Relaxed structures: Im-3m Li(110) on Pm-3m RuAl(110)

6 cells of Li(110) on 4 of RuAl(110), with [1-1-1] along [001]; the film is strained by −1.0% and −1.0% in the plane and +0.7% along its normal. The learned potential PET-MAD placed the film on the substrate, for up to three pairs of terminations. DFT then relaxed up to 6 Å on each side of the interface, with the rest of the substrate held and the rest of the film rigid, and the same atoms of each slab alone.

The interface (Al24Li30Ru24), relaxed in r2SCAN+rVV10:
78
Lattice="5.9573 0 0 0 8.4249 0 0 0 35.84" pbc="T T F"
Ru 0.003 2.103 6.707
Ru 2.982 2.103 6.707
Al 1.492 4.21 6.74
Al 4.471 4.21 6.74
Ru 0.003 6.316 6.707
Ru 2.982 6.316 6.707
Al 1.492 8.422 6.74
Al 4.471 8.422 6.74
Al 1.491 2.102 8.779
Al 4.47 2.102 8.779
Ru 0.002 4.208 8.813
Ru 2.981 4.208 8.813
Al 1.491 6.315 8.779
Al 4.47 6.315 8.779
Ru 0.002 8.421 8.813
Ru 2.981 8.421 8.813
Ru 0.002 2.105 10.882
Ru 2.98 2.105 10.882
Al 1.491 4.211 10.898
Al 4.469 4.211 10.898
Ru 0.002 6.317 10.882
Ru 2.98 6.317 10.882
Al 1.491 8.423 10.898
Al 4.469 8.423 10.898
Al 1.491 2.104 12.98
Al 4.469 2.104 12.98
Ru 0.001 4.211 12.998
Ru 2.979 4.211 12.998
Al 1.491 6.317 12.977
Al 4.469 6.317 12.977
Ru 0.002 8.422 12.998
Ru 2.981 8.422 12.998
Al 1.493 -0.001 15.104
Al 4.471 -0.001 15.105
Ru 0.001 2.104 15.066
Ru 2.98 2.104 15.066
Al 1.489 4.209 15.103
Al 4.468 4.209 15.102
Ru 0.001 6.317 15.062
Ru 2.98 6.317 15.063
Al 1.49 2.106 17.119
Al 4.469 2.102 17.12
Al 1.491 6.315 17.111
Al 4.47 6.319 17.111
Ru 0.013 0 17.232
Ru 2.987 -0.001 17.232
Ru 2.973 4.209 17.228
Ru 5.948 4.209 17.228
Li 2.974 2.101 19.437
Li 5.954 2.105 19.437
Li 1.425 4.72 19.396
Li 4.403 4.723 19.398
Li 1.562 7.898 19.412
Li 4.541 7.905 19.409
Li 2.893 6.222 21.905
Li 5.871 6.222 21.905
Li 0.717 0.636 22.004
Li 3.696 0.634 22.006
Li 1.847 3.403 22.007
Li 4.825 3.402 22.006
Li 2.731 1.961 24.396
Li 5.709 1.961 24.396
Li 0.745 4.769 24.396
Li 3.724 4.769 24.396
Li 1.738 7.578 24.396
Li 4.716 7.578 24.396
Li 0.745 0.559 26.824
Li 3.723 0.559 26.824
Li 1.738 3.368 26.824
Li 4.716 3.368 26.824
Li 2.73 6.176 26.824
Li 5.709 6.176 26.824
Li 2.734 1.97 29.198
Li 5.712 1.97 29.198
Li 0.748 4.778 29.198
Li 3.727 4.778 29.198
Li 1.741 7.586 29.198
Li 4.72 7.586 29.198

The strained slab of Im-3m Li(110) alone (Li30), relaxed in r2SCAN+rVV10:
30
Lattice="5.9573 0 0 0 8.4249 0 0 0 23.04" pbc="T T F"
Li 2.725 1.953 6.721
Li 5.704 1.953 6.721
Li 0.739 4.761 6.721
Li 3.718 4.761 6.721
Li 1.732 7.57 6.721
Li 4.711 7.57 6.721
Li 0.737 0.544 9.094
Li 3.716 0.544 9.094
Li 1.73 3.352 9.094
Li 4.709 3.352 9.094
Li 2.723 6.16 9.094
Li 5.702 6.16 9.094
Li 2.722 1.944 11.517
Li 5.701 1.944 11.517
Li 0.737 4.752 11.517
Li 3.715 4.752 11.517
Li 1.73 7.56 11.517
Li 4.708 7.56 11.517
Li 0.736 0.542 13.945
Li 3.715 0.542 13.945
Li 1.729 3.35 13.945
Li 4.708 3.35 13.945
Li 2.722 6.159 13.945
Li 5.701 6.159 13.945
Li 2.725 1.952 16.319
Li 5.704 1.952 16.319
Li 0.74 4.761 16.319
Li 3.718 4.761 16.319
Li 1.733 7.569 16.319
Li 4.711 7.569 16.319
